Relaxed structures: amorphous Mg50Si50 oxynitride with 38% N

A learned potential made each cell by melting and quenching, and set its density. DFT then relaxed only the atoms.

A cell of the glass (Mg17N16O27Si17), relaxed in r2SCAN:
77
Lattice="9.6816 0 0 0 9.6816 0 0 0 9.6816" pbc="T T T"
O 0.815 4.494 0.046
O 0.738 6.991 0.053
Mg 8.345 7.513 0.16
N 6.02 7.976 0.277
Si 6.325 9.637 0.418
N 2.868 2.749 0.502
Si 6.436 5.029 0.574
N 6.691 3.285 0.751
O 7.88 5.713 0.853
O 0.135 2.382 1.032
O 4.98 5.434 1.132
Mg 9.383 0.565 1.225
N 5.148 0.897 1.251
Mg 8.867 4.075 1.342
O 1.467 9.339 1.307
O 7.639 9.488 1.492
Si 5.907 2.267 1.998
Si 3.088 2.745 2.187
Mg 5.558 6.942 2.413
O 4.649 3.198 2.637
O 2.019 3.74 2.972
O 2.94 1.393 3.102
Mg 4.46 9.664 3.083
O 6.599 5.469 3.234
Mg 1.569 9.547 3.219
Si 7.417 9.613 3.171
N 6.881 1.67 3.321
O 9.134 4.606 3.318
O 3.041 8.323 3.484
N 9.102 9.537 3.545
N 6.156 8.596 3.632
Si 0.99 4.57 3.964
Si 7.754 5.069 4.265
Mg 5.057 4.459 4.38
N 1.579 6.032 4.42
O 4.378 6.353 4.412
Si 2.907 7.102 4.558
Mg 2.396 2.358 4.879
Si 7.05 2.182 5.034
Si 9.422 0.316 5.141
O 1.34 0.773 5.123
N 7.089 3.862 5.22
O 0.899 3.652 5.328
O 8.13 6.253 5.326
Mg 5.802 7.53 5.321
N 8.345 1.397 5.831
O 5.703 1.628 5.81
N 3.788 3.559 5.761
Mg 0.288 6.993 5.842
N 2.511 7.685 6.112
Mg 2.373 4.895 6.313
O 9.544 8.828 6.29
Si 4.544 2.389 6.684
Mg 9.388 2.873 6.815
Mg 2.075 9.619 6.783
O 3.552 1.222 7.223
Mg 7.797 5.322 7.205
N 4.977 7.493 7.233
O 0.223 5.62 7.408
Si 3.313 7.41 7.587
Mg 8.215 9.494 7.597
O 7.617 7.419 7.912
O 7.92 3.44 8.042
O 1.056 2.337 8.125
O 5.235 2.966 8.149
N 2.79 5.8 8.225
Si 6.06 7.217 8.447
O 6.146 5.49 8.644
N 2.654 8.692 8.622
Si 1.169 5.747 8.735
N 6.92 0.872 8.796
Si 6.775 2.549 8.773
Mg 3.655 0.921 9.219
Mg 4.035 4.477 9.229
O 9.492 9.185 9.157
Si 1.244 2.871 9.617
Si 1.295 8.575 9.583

A cell of the glass (Mg17N16O27Si17), relaxed in r2SCAN:
77
Lattice="9.6816 0 0 0 9.6816 0 0 0 9.6816" pbc="T T T"
Si 2.21 7.998 0.001
N 3.414 9.127 0.009
O 7.06 4.438 0.119
O 4.616 2.928 0.176
O 0.57 3.416 0.818
Si 4.766 9.524 0.929
O 0.99 8.049 1.111
O 7.526 2.247 1.191
Mg 1.567 1.889 1.629
Si 7.227 3.776 1.627
Mg 0.391 5.128 1.607
O 5.086 8.159 1.728
Si 4.532 2.735 1.785
Mg 6.828 7.292 1.835
N 4.668 1.063 2.176
Mg 8.15 0.882 2.403
O 3.033 3.179 2.42
N 5.706 3.747 2.496
N 8.298 4.708 2.535
O 8.104 8.535 2.704
Mg 0.395 8.625 2.912
N 0.484 0.971 3.023
O 5.83 6.285 3.289
N 1.469 5.135 3.443
Mg 4.448 7.559 3.444
Si 5.292 0.89 3.803
Si 5.547 4.805 3.838
O 6.939 1.143 3.92
Si 2.582 3.911 3.861
Si 8.402 4.35 4.152
N 5.212 9.047 4.532
Si 0.411 1.629 4.552
N 3.958 4.752 4.583
O 0.935 7.683 4.596
Mg 7.337 8.826 4.57
O 8.96 2.898 4.659
Si 0.95 6.084 4.733
N 4.676 2.079 4.79
N 1.912 2.659 4.996
N 6.837 4.539 4.999
N 9.17 5.408 5.302
O 3.699 7.262 5.382
Mg 6.577 2.432 5.515
N 9.494 0.617 5.81
Si 3.345 1.816 5.756
Si 3.578 5.735 5.935
O 7.37 7.401 5.904
Si 4.293 8.761 5.925
Si 7.62 5.842 5.991
O 1.898 5.668 6.12
N 2.985 0.159 6.178
Mg 1.169 8.854 6.302
Mg 0.617 3.714 6.436
O 7.057 1.451 7.145
O 3.696 2.425 7.227
Si 8.717 1.136 7.268
O 5.028 8.402 7.314
O 4.241 5.507 7.376
O 7.568 5.248 7.484
N 9.337 2.582 7.856
Mg 6.737 8.912 8.121
O 1.708 4.073 8.207
O 1.314 7.974 8.216
Mg 3.18 0.809 8.256
Mg 1.415 5.96 8.292
O 8.628 9.527 8.287
Mg 3.676 3.89 8.43
Mg 4.729 7.067 8.793
Si 0.832 2.885 8.995
Si 7.718 5.739 9.031
Mg 6.568 2.111 9.114
O 1.793 1.619 9.352
O 9.345 5.927 9.378
N 6.971 7.188 9.396
Mg 9.182 8.035 9.377
O 5.907 0.32 9.554
O 2.871 6.486 9.59

A cell of the glass (Mg18N18O27Si18), relaxed in r2SCAN:
81
Lattice="9.845 0 0 0 9.845 0 0 0 9.845" pbc="T T T"
Mg 9.442 0.297 0.213
Si 2.642 1.237 0.167
O 3.416 5.119 0.639
Si 6.764 5.792 0.705
Si 8.596 3.416 0.809
O 8.511 1.823 1.014
Mg 3.907 8.157 1.075
Mg 3.845 3.24 1.169
Mg 1.518 5.274 1.182
O 0.389 6.958 1.416
N 5.857 6.916 1.507
O 0.009 4.094 1.569
N 7.313 4.316 1.588
N 2.876 1.609 1.82
O 9.482 9.318 1.966
N 2.358 8.775 2.334
Si 0.778 8.26 2.412
O 4.902 3.849 2.623
Mg 8.114 0.586 2.724
O 6.511 1.781 2.79
Si 6.414 3.386 2.784
Si 2.611 0.479 3.045
O 2.157 5.718 3.049
Si 6.123 7.334 3.116
Mg 8.711 5.021 3.229
O 6.715 8.855 3.311
Mg 4.055 5.41 3.383
O 4.609 7.268 3.696
Mg 5.732 0.515 4.053
N 7.201 6.354 4.076
N 0.482 7.811 4.1
O 3.858 0.167 4.235
O 7.177 3.803 4.207
N 1.44 0.989 4.25
Si 1.383 6.235 4.396
N 8.661 0.163 4.729
O 0.296 5.001 4.654
Mg 8.191 7.983 4.739
Si 0.46 9.58 4.906
Mg 0.719 3.028 5.114
N 4.954 4.753 5.21
Si 6.649 5.138 5.176
Mg 3.739 8.108 5.167
N 2.491 6.342 5.69
O 6.439 1.218 5.787
Mg 2.759 0.738 5.877
Si 8.109 1.165 5.98
O 8.953 2.543 6.025
Mg 5.403 2.902 6.072
Si 4.039 5.722 6.259
O 3.599 2.347 6.448
N 0.846 9.421 6.548
N 7.29 5.019 6.74
N 5.009 7.065 6.656
O 8.371 7.828 6.7
O 3.509 9.143 7.031
O 1.405 3.388 7.178
Mg 1.414 5.414 7.293
Si 9.251 8.983 7.432
N 8.363 0.605 7.64
Mg 6.917 6.917 7.594
Si 2.999 3.172 7.723
N 3.543 4.846 7.707
Si 4.558 8.178 7.832
Mg 9.711 2.304 7.912
O 6.154 2.763 7.916
Mg 6.365 0.819 8.009
Si 6.952 4.142 8.122
Mg 1.88 9.179 8.308
O 5.897 8.836 8.411
O 8.379 3.685 8.997
N 9.831 8.443 8.955
Si 4.214 5.529 9.138
O 0.79 5.816 9.067
O 3.885 7.189 9.056
N 3.365 2.53 9.196
N 5.93 5.209 9.157
O 1.128 1.162 9.254
Si 9.663 6.953 9.678
O 3.261 9.599 9.654
O 8.097 6.452 9.758

A cell of the glass (Mg17N16O27Si17), relaxed in r2SCAN:
77
Lattice="9.6816 0 0 0 9.6816 0 0 0 9.6816" pbc="T T T"
Si 4.653 6.37 0.053
Si 6.16 1.121 0.421
O 3.508 5.23 0.353
O 2.011 7.954 0.38
N 9.096 2.859 0.534
N 4.648 0.801 1.063
Si 9.14 1.248 1.063
O 4.506 7.402 1.28
Mg 6.436 4.153 1.392
N 7.492 0.78 1.538
Mg 2.976 2.205 1.516
O 8.223 5.425 1.492
Mg 0.654 5.292 1.573
Si 2.898 7.591 1.678
Si 3.191 4.83 1.986
O 1.918 3.776 2.133
N 4.578 3.919 2.273
O 0.514 1.216 2.364
Si 4.367 0.261 2.612
N 2.396 6.245 2.554
O 3.059 8.902 2.685
Si 8.208 5.725 3.1
Si 7.007 0.679 3.17
Mg 0.327 3.052 3.189
O 8.322 7.362 3.167
O 5.717 9.272 3.339
N 3.729 1.554 3.514
O 6.379 2.186 3.543
O 9.656 5.067 3.548
Mg 1.598 0.194 3.609
Si 4.806 2.913 3.612
O 7.004 4.946 3.765
N 8.143 0.17 4.326
Mg 1.453 6.23 4.516
Si 8.717 8.201 4.54
N 0.745 8.244 4.702
O 9.153 2.59 5.024
Mg 5.841 7.775 4.992
N 4.795 3.585 5.149
Mg 6.904 3.68 5.35
O 2.272 4.537 5.298
O 1.975 0.778 5.469
Si 8.506 1.203 5.681
Mg 3.712 1.584 5.679
N 7.772 7.444 5.732
Si 3.793 4.806 5.829
N 4.273 6.525 5.759
Mg 0.561 3.957 6.128
Si 1.264 9.14 6.081
O 0.354 5.908 6.4
N 5.049 9.062 6.387
N 7.145 1.621 6.593
O 9.482 0.17 6.663
Si 8.485 6.312 6.763
Si 3.912 7.856 6.875
Si 5.804 0.673 7.211
N 7.55 4.925 7.192
N 2.243 8.357 7.25
O 4.008 4.542 7.438
Mg 5.664 5.629 7.445
O 4.554 1.655 7.473
O 0.109 2.989 7.688
Mg 7.835 2.946 8.179
Mg 1.229 6.725 8.343
O 4.485 7.164 8.326
O 8.815 7.155 8.251
Mg 8.411 9.087 8.282
Mg 3.963 3.049 8.647
O 6.528 0.198 8.711
Mg 1.89 0.153 9.083
Si 0.764 3.23 9.169
N 2.19 2.29 9.342
O 0.743 4.973 9.306
Mg 8.129 5.616 9.265
O 9.605 0.184 9.592
O 6.225 2.694 9.578
O 6.072 5.619 9.581

A cell of the glass (Mg17N16O27Si17), relaxed in r2SCAN:
77
Lattice="9.6816 0 0 0 9.6816 0 0 0 9.6816" pbc="T T T"
O 7.425 1.322 0.019
Si 5.844 0.744 0.227
O 9.205 6.089 0.303
O 9.221 9.397 0.35
N 4.253 4.719 0.393
Si 5.716 3.802 0.588
N 5.057 2.174 0.724
Si 0.744 5.088 0.715
O 6.338 6.917 0.749
Si 3.328 1.947 0.84
N 2.975 0.319 0.852
O 9.649 3.735 1.099
Mg 0.07 7.789 1.059
Si 2.826 8.351 1.152
O 6.164 9.448 1.553
Mg 7.649 5.825 1.662
Si 5.631 7.883 1.819
Mg 8.229 0.418 1.965
N 4.012 7.556 2.041
O 6.375 4.263 2.092
O 1.555 5.441 2.098
Mg 3.565 5.551 2.083
O 1.565 8.239 2.241
O 2.691 2.478 2.327
Mg 1.715 0.486 2.672
Mg 0.802 3.17 2.741
O 0.013 1.37 2.835
N 8.742 7.314 2.76
O 6.165 7.62 3.361
Mg 0.892 6.767 3.631
Si 7.702 7.994 3.848
O 7.561 0.048 3.918
O 5.462 1.828 4.03
Mg 5.958 3.794 4.025
Mg 3.581 2.24 4.149
O 2.689 0.458 4.567
O 0.247 3.462 4.58
O 3.98 4.156 4.552
Mg 9.175 1.453 4.743
Mg 4.222 8.417 4.919
Si 6.433 0.901 4.956
O 4.69 6.525 5.313
N 1.809 5.658 5.425
N 7.79 7.42 5.423
N 0.285 9.298 5.524
O 7.451 2.026 5.598
O 6.621 4.887 5.557
Si 3.523 5.279 5.711
Si 0.73 4.346 5.875
Si 6.353 6.456 5.911
N 5.652 9.443 5.885
Si 1.887 9.531 5.908
O 2.806 8.287 6.441
Si 8.911 8.334 6.473
O 1.649 3.242 6.706
Mg 7.436 3.602 6.82
O 9.136 4.655 6.867
O 2.159 0.811 7.256
N 3.737 5.124 7.404
Si 6.257 8.846 7.397
N 6.335 7.069 7.485
O 0.023 7.323 7.46
N 7.934 9.323 7.527
Mg 1.916 6.743 7.56
Si 1.474 2.173 7.925
Mg 8.326 6.051 8.142
N 9.558 1.881 8.313
Mg 3.322 9.31 8.388
N 5.31 9.509 8.64
Si 8.661 0.535 8.762
Si 3.171 4.344 8.797
Mg 5.383 5.981 8.822
N 6.84 4.22 8.991
N 2.643 2.705 9.091
O 1.697 5.135 9.081
O 2.446 7.739 9.354
Mg 8.42 3.085 9.483

A cell of the glass (Mg18N18O27Si18), relaxed in r2SCAN:
81
Lattice="9.845 0 0 0 9.845 0 0 0 9.845" pbc="T T T"
O 4.813 6.007 0.03
O 6.83 8.336 0.042
Si 6.019 4.904 0.082
O 2.09 5.682 0.057
O 6.207 1.132 0.188
N 3.51 1.16 0.231
O 0.505 2.623 0.437
Mg 8.088 6.861 0.447
Si 8.795 2.068 0.511
N 8.709 0.358 0.624
Si 4.92 2.023 0.671
Si 3.154 9.343 0.666
Si 7.028 9.731 0.815
Si 0.071 8.85 1.002
Mg 1.088 4.472 1.129
N 7.191 5.144 1.236
Mg 1.939 1.652 1.422
Mg 3.401 6.503 1.415
N 1.597 9.486 1.472
N 4.292 8.401 1.559
O 8.126 2.615 1.887
N 9.222 7.645 1.966
N 5.047 2.458 2.272
Si 7.989 4.231 2.409
O 6.519 9.757 2.405
N 9.612 4.829 2.586
O 2.388 3.044 2.718
O 3.85 5.081 2.991
Si 0.13 6.536 3.019
N 1.846 6.72 2.977
Si 5.156 8.874 2.982
Si 4.017 3.388 3.173
Mg 6.725 1.819 3.35
Mg 2.164 8.807 3.484
O 3.979 9.677 3.797
Mg 0.784 3.429 3.889
N 7.243 3.976 3.876
Si 2.744 5.808 4.053
N 5.951 7.86 4.141
Mg 7.422 6.333 4.212
N 9.399 6.659 4.639
N 4.584 3.238 4.789
O 0.127 2.061 4.985
O 1.948 4.69 4.991
O 3.551 6.804 5.031
Si 6.143 3.94 5.137
N 0.96 9.231 5.065
O 6.338 0.901 5.161
Mg 4.256 1.141 5.179
Si 5.111 7.064 5.371
N 6.07 5.59 5.601
Si 0.12 7.924 5.722
Si 0.968 0.925 5.775
O 2.505 1.521 5.918
Mg 0.371 5.388 6.074
Mg 6.896 8.927 6.054
Mg 3.221 3.583 6.304
N 6.83 3.148 6.583
O 8.64 8.347 6.55
Si 6.352 1.514 6.733
O 1.036 7.029 6.806
N 5.43 7.528 7.031
O 4.793 1.379 7.145
O 9.29 4.284 7.334
O 4.247 5.014 7.337
Si 5.655 5.808 7.262
O 0.544 0.921 7.428
O 7.267 0.483 7.522
Si 7.783 3.884 7.783
Mg 3.034 1.298 7.978
Mg 0.516 2.785 8.096
O 2.367 3.203 8.061
Mg 8.951 9.516 8.089
N 6.844 5.212 8.401
Mg 1.614 7.244 8.631
O 8.19 2.791 9.004
Mg 3.41 4.56 8.97
Mg 5.035 7.925 9.077
O 3.076 8.519 9.082
O 0.008 8.156 9.333
O 5.081 3.504 9.714
